Relaxed structures from a DFT study of N on O's site in amorphous In-Ga-Zn oxide (In:Ga:Zn = 3:2:1)

They can include metastable forms and reference structures, such as a clean host or a free molecule. Learned potentials proposed many of the starting structures, and made any amorphous part.

A periodic cell (Ga24In36NO101Zn12, charge -1), relaxed in HSE06:
174
Lattice="13.0706 0 0 0 13.0706 0 0 0 13.0706" pbc="T T T"
In 2.163 12.711 -0.001
Ga 10.936 2.054 0.134
O 12.084 9.23 0.224
O 7.022 12.257 0.157
O 10.356 12.085 0.321
Ga 5.458 11.273 0.393
Zn 8.15 2.494 0.686
O 8.777 9.243 0.708
In 12.245 11.336 0.678
O 6.264 1.778 0.874
O 0.601 3.076 0.896
O 10.273 3.651 0.869
O 3.225 1.35 1.007
O 4.514 4.033 1.101
Ga 7.838 5.848 1.088
Zn 0.608 8.287 1.078
O 3.83 11.761 1.121
Zn 4.552 5.981 1.172
In 10.496 8.062 1.239
O 5.894 9.743 1.351
O 6.445 6.905 1.484
O 0.901 12.206 1.544
In 2.569 3.437 1.625
O 7.677 4.126 1.614
Ga 0.03 5.315 1.558
O 11.451 1.18 1.65
O 9.633 6.074 1.657
Ga 7.144 0.09 1.823
O 1.786 5.378 2.109
O 12.348 7.078 2.121
In 3.808 9.458 2.068
O 8.513 1.264 2.269
O 1.708 9.283 2.292
Ga 4.103 0.379 2.366
In 7.759 9.744 2.449
In 10.054 12.77 2.396
In 6 3.353 2.487
O 4.055 7.354 2.548
O 8.265 11.689 2.459
Ga 10.228 4.458 2.597
In 12.807 2.31 2.716
O 11.498 11.194 2.703
O 12.123 4.356 2.833
O 5.711 12.602 2.863
O 4.72 1.942 3.283
O 9.899 8.625 3.268
Ga 1.225 12.397 3.326
O 1.631 2.937 3.535
Zn 2.507 6.582 3.48
O 5.098 4.957 3.567
O 2.87 0.057 3.712
In 5.949 6.911 3.698
O 7.264 8.52 3.934
Ga 11.083 9.909 3.928
O 0.024 0.636 3.966
Ga 12.167 7.015 4.005
O 4.288 10.101 3.978
O 9.916 3.533 4.135
O 7.825 5.937 4.135
Ga 1.167 9.452 4.06
Zn 8.857 1.904 4.167
O 12.507 8.807 4.315
O 9.837 0.18 4.527
Ga 8.992 7.316 4.506
O 7.063 2.761 4.569
O 1 11.148 4.605
Zn 0.975 4.362 4.709
O 0.551 6.24 4.728
O 10.642 6.281 4.678
Zn 2.35 1.617 4.814
In 5.484 11.581 4.76
Ga 5.527 1.81 4.939
O 2.228 8.211 4.906
Ga 4.406 4.546 5.194
O 2.8 5.431 5.27
In 11.827 12.737 5.269
O 7.385 10.92 5.381
O 10.794 10.851 5.433
Zn 7.514 4.582 5.535
O 4.043 2.767 5.595
Zn 3.9 8.926 5.646
O 5.369 7.57 5.696
O 5.777 0.286 5.877
In 10.796 4.497 5.941
O 12.734 3.669 5.966
O 8.704 8.076 6.14
In 6.83 9.021 6.105
Ga 1.8 6.824 6.169
In 9.057 11.743 6.156
O 5.745 4.907 6.372
O 11.462 1.321 6.564
O 4.945 10.366 6.558
N 1.748 1.448 6.671
O 8.936 4.532 6.823
Ga 0.031 2.179 7.024
O 12.736 11.922 6.968
O 3.213 7.629 7.324
O 8.774 0.379 7.356
In 1.57 12.5 7.397
In 3.429 2.616 7.61
In 4.751 6.236 7.581
O 0.812 6.696 7.676
O 11.269 8.293 7.707
In 6.749 0.647 7.773
In 12.075 10.154 7.78
O 9.786 10.655 7.921
Ga 10.41 1.139 8.023
O 5.533 2.282 8.078
O 11.264 4.989 8.139
In 9.257 8.55 8.073
O 7.194 9.075 8.219
Ga 4.784 11.056 8.233
O 3.55 4.623 8.284
O 3.435 12.3 8.313
Zn 12.093 6.713 8.356
O 1.078 9.843 8.394
O 12.697 2.03 8.84
In 9.183 4.912 8.888
O 6.169 12.087 8.856
In 1.894 7.952 8.951
O 9.842 2.552 9.059
O 5.518 6.841 9.388
O 1.054 12.635 9.42
O 2.872 2.3 9.533
O 9.006 7.045 9.543
O 4.637 9.672 9.498
O 10.765 0.076 9.603
Ga 6.223 3.01 9.62
O 7.294 4.49 9.635
Ga 6.139 8.562 9.589
In 11.828 3.615 9.744
Zn 9.89 11.263 9.748
O 7.171 1.434 9.991
O 11.896 10.413 9.955
In 2.971 0.373 10.152
O 12.689 7.423 10.227
In 2.989 4.263 10.287
In 0.959 10.721 10.34
In 9.161 1.186 10.549
O 2.477 6.353 10.503
In 12.678 0.47 10.553
O 0.624 4.118 10.722
O 10.323 4.596 10.693
O 2.318 8.99 10.767
O 8.478 12.193 10.873
In 6.38 12.658 10.896
O 5.169 3.766 10.984
In 6.222 5.707 11.027
O 9.467 9.559 11.018
In 11.485 8.812 11.208
Ga 3.866 10.112 11.211
Ga 8.696 7.748 11.257
O 6.876 8.223 11.294
O 2.762 11.597 11.322
O 4.674 0.717 11.387
In 0.533 6.078 11.471
O 1.473 1.083 11.687
O 12.061 2.146 11.739
O 5.497 10.902 11.674
Ga 3.062 7.506 11.954
O 0.094 11.86 11.964
Ga 0.933 2.814 12.129
O 2.704 3.533 12.288
O 8.008 5.939 12.278
O 4.702 6.546 12.337
O 10.278 7.36 12.262
O 9.292 1.712 12.465
In 4.599 2.403 12.635
In 10.283 5.258 12.565
In 8.809 11.009 12.605
O 3.918 9.011 12.811
O 1.553 7.166 12.944
O 12.346 5.43 12.976
Zn 5.87 8.223 13.039
